Relaxed structures: Im-3m Na(111) on P63/mmc Nd(0001)

3 cells of Na(111) on 7 of Nd(0001), with [1-21] along [5-4-10]; the film is strained by −4.7% and −4.7% in the plane and +3.6% along its normal. The learned potential PET-MAD placed the film on the substrate, for up to three pairs of terminations. DFT then relaxed up to 6 Å on each side of the interface, with the rest of the substrate held and the rest of the film rigid, and the same atoms of each slab alone.

The interface (Na30Nd28), relaxed in r2SCAN+rVV10:
58
Lattice="-1.8454 9.5887 0 -7.3814 -6.3925 0 0 0 35.84" pbc="T T F"
Nd -7.37 -4.271 6.781
Nd -5.524 -1.075 6.781
Nd -1.834 -1.075 6.781
Nd -7.37 2.121 6.781
Nd -3.679 2.121 6.781
Nd -5.524 5.317 6.781
Nd -1.834 5.317 6.781
Nd -5.52 -3.207 9.598
Nd -7.366 -0.011 9.598
Nd -3.675 -0.011 9.598
Nd -9.211 3.185 9.598
Nd -5.52 3.185 9.598
Nd -1.83 3.185 9.598
Nd -3.675 6.381 9.598
Nd -5.459 1.012 12.535
Nd -3.587 4.216 12.547
Nd -1.76 7.428 12.534
Nd -3.656 -2.202 12.615
Nd -1.792 1.033 12.56
Nd -7.305 4.259 12.614
Nd -7.317 -2.19 12.665
Nd -3.649 0 15.391
Nd -7.299 0.116 15.393
Nd -9.201 3.208 15.39
Nd -5.422 3.187 15.391
Nd -3.553 6.391 15.364
Nd -1.799 3.171 15.518
Nd -5.452 -3.19 15.742
Na -2.083 -1.237 18.423
Na -7.281 2.875 18.419
Na -1.033 5.246 18.498
Na -5.229 0.34 18.645
Na -4.495 4.972 18.612
Na -0.551 1.777 18.88
Na -5.235 -2.797 20.006
Na -3.408 2.476 20.467
Na -1.645 7.665 20.792
Na -6.56 3.68 21.777
Na -8.231 -1.971 21.911
Na -2.931 -0.747 21.867
Na -5.94 0.403 22.853
Na -4.008 5.63 22.891
Na -0.397 1.295 22.998
Na -5.291 -2.877 24.213
Na -3.445 2.45 24.213
Na -1.6 7.777 24.213
Na -2.83 -0.746 25.523
Na -6.521 3.516 25.523
Na -0.985 4.581 25.523
Na -5.902 0.322 26.797
Na -0.365 1.388 26.797
Na -4.056 5.649 26.797
Na -5.292 -2.88 27.797
Na -3.446 2.447 27.797
Na -1.601 7.774 27.797
Na -2.831 -0.759 29.197
Na -6.522 3.502 29.197
Na -0.986 4.568 29.197

The strained slab of Im-3m Na(111) alone (Na30), relaxed in r2SCAN+rVV10:
30
Lattice="-1.8454 9.5887 0 -7.3814 -6.3925 0 0 0 25.6" pbc="T T F"
Na -2.864 -0.691 7.242
Na -6.575 3.609 7.224
Na -1.029 4.633 7.242
Na -5.96 0.402 8.658
Na -0.418 1.448 8.696
Na -4.113 5.705 8.689
Na -5.345 -2.792 9.638
Na -3.499 2.509 9.645
Na -1.652 7.84 9.647
Na -6.575 3.592 10.944
Na -2.877 -0.676 10.954
Na -1.038 4.65 10.951
Na -5.962 0.394 12.282
Na -0.424 1.454 12.298
Na -4.114 5.716 12.296
Na -5.345 -2.805 13.392
Na -3.499 2.522 13.392
Na -1.654 7.849 13.392
Na -2.884 -0.674 14.703
Na -6.575 3.588 14.703
Na -1.039 4.653 14.703
Na -5.956 0.394 15.976
Na -0.42 1.46 15.976
Na -4.11 5.721 15.976
Na -5.346 -2.809 16.976
Na -3.5 2.519 16.976
Na -1.655 7.846 16.976
Na -2.885 -0.688 18.376
Na -6.576 3.574 18.376
Na -1.04 4.64 18.376
